Relaxed structures from a DFT study of gaseous AlCl2(OiPr); name: dichloro(isopropoxo)aluminium

They can include metastable forms and fragments. An ion may have rearranged or come apart. Learned potentials proposed many of the starting structures.

The cation of AlCl2(OiPr) (1 Al, 3 C, 2 Cl, 7 H and 1 O atoms, charge +1, doublet), relaxed in ωB97X-D3(BJ):
14
pbc="F F F"
Al -1.12 -2.013 -0.321
Cl -1.587 -3.309 1.167
Cl -1.987 -1.382 -2.052
C -0.449 0.783 1.089
C 0.685 0.098 0.365
C 1.082 0.873 -1.038
O 0.444 -1.16 -0.038
H -1.36 0.812 0.465
H -0.664 0.246 2.028
H -0.185 1.819 1.344
H 1.677 0.131 0.866
H 0.175 0.892 -1.656
H 1.384 1.873 -0.696
H 1.905 0.337 -1.524

The anion of AlCl2(OiPr) (1 Al, 3 C, 2 Cl, 7 H and 1 O atoms, charge -1, doublet), relaxed in ωB97X-D3(BJ):
14
pbc="F F F"
Al -0.732 -2.094 -1.331
Cl -0.088 -1.489 -3.358
Cl 0.991 -3.17 -0.446
C 0.937 0.75 -0.395
C -0.094 0.008 0.458
C -0.859 0.966 1.373
O -1.013 -0.681 -0.347
H 1.658 1.3 0.237
H 0.429 1.466 -1.063
H 1.495 0.04 -1.024
H 0.457 -0.712 1.099
H -0.178 1.503 2.056
H -1.408 1.707 0.767
H -1.594 0.408 1.975
